Relaxed structures: In2Se3-oct on WSSe

In the stack, the two sheets are strained by up to about 3% to share a cell.

The stack (In24S19Se55W19), relaxed in r2SCAN+rVV10:
117
Lattice="14.0419 0 0 -7.0209 12.1606 0 0 0 27.4796" pbc="T T F"
S 3.695 0.426 6.995
S 9.238 1.067 6.996
S 0.74 1.705 6.996
S 6.281 2.347 6.996
S 11.825 2.986 6.994
S 3.327 3.627 6.995
S 8.868 4.266 6.995
S 0.37 4.906 6.991
S 5.912 5.548 6.996
S -2.587 6.187 6.99
S 2.956 6.827 6.992
S 8.498 7.467 6.995
S 0 8.108 6.99
S 5.543 8.748 6.996
S -2.957 9.388 6.992
S 2.587 10.028 6.994
S -5.914 10.667 6.997
S -0.369 11.308 6.993
S 5.174 11.948 6.997
W 0 0 8.535
W 5.542 0.64 8.531
W 11.086 1.281 8.532
W 2.587 1.92 8.532
W 8.129 2.56 8.533
W -0.368 3.201 8.528
W 5.173 3.841 8.533
W 10.717 4.48 8.527
W 2.217 5.121 8.527
W 7.761 5.76 8.532
W -0.739 6.4 8.521
W 4.803 7.041 8.531
W -3.695 7.679 8.526
W 1.847 8.321 8.525
W 7.39 8.96 8.533
W -1.109 9.601 8.525
W 4.433 10.241 8.533
W -4.065 10.88 8.531
W 1.477 11.521 8.53
Se 3.695 0.425 10.241
Se 9.238 1.066 10.241
Se 0.74 1.71 10.241
Se 6.281 2.346 10.242
Se 11.828 2.99 10.237
Se 3.324 3.63 10.238
Se 8.872 4.267 10.239
Se 0.37 4.912 10.229
Se 5.912 5.548 10.241
Se -2.583 6.187 10.227
Se 2.952 6.829 10.233
Se 8.502 7.465 10.238
Se -0.002 8.106 10.224
Se 5.541 8.747 10.242
Se -2.955 9.382 10.233
Se 2.582 10.026 10.237
Se -5.911 10.665 10.243
Se -0.372 11.304 10.235
Se 5.172 11.948 10.244
Se 0.308 0.169 13.735
Se 7.332 0.172 13.738
Se 3.821 2.196 13.737
Se 10.839 2.194 13.738
Se 0.31 4.219 13.743
Se 7.331 4.224 13.736
Se 3.824 6.248 13.74
Se -3.205 6.251 13.744
Se 0.313 8.278 13.746
Se 7.331 8.279 13.736
Se -3.201 10.309 13.74
Se 3.825 10.304 13.737
In 6.161 10.304 15.049
In 2.65 0.17 15.051
In 9.672 0.17 15.051
In -0.86 2.195 15.051
In 6.161 2.197 15.051
In 2.652 4.222 15.051
In 9.67 4.222 15.051
In -0.86 6.249 15.054
In 6.161 6.25 15.051
In -4.372 8.278 15.052
In 2.653 8.278 15.052
In -0.86 10.306 15.052
Se 4.991 0.17 16.727
Se 12.012 0.17 16.727
Se 1.48 2.196 16.727
Se 8.501 2.197 16.727
Se -2.03 4.224 16.727
Se 4.991 4.224 16.727
Se 1.48 6.25 16.726
Se 8.501 6.25 16.727
Se -2.03 8.277 16.727
Se 4.99 8.277 16.727
Se -5.54 10.304 16.727
Se 1.481 10.304 16.727
In 4.992 0.17 19.245
In 12.012 0.169 19.245
In 1.48 2.197 19.245
In 8.501 2.198 19.245
In -2.031 4.224 19.246
In 4.99 4.224 19.246
In 1.481 6.249 19.245
In 8.501 6.25 19.245
In -2.031 8.278 19.245
In 4.99 8.278 19.245
In -5.541 10.304 19.245
In 1.48 10.305 19.246
Se 0.31 0.17 20.474
Se 7.331 0.17 20.474
Se 3.82 2.197 20.474
Se 10.841 2.197 20.474
Se 0.31 4.224 20.473
Se 7.331 4.224 20.474
Se -3.2 6.251 20.473
Se 3.82 6.25 20.474
Se 0.31 8.277 20.474
Se 7.331 8.277 20.474
Se -3.201 10.304 20.474
Se 3.82 10.304 20.474
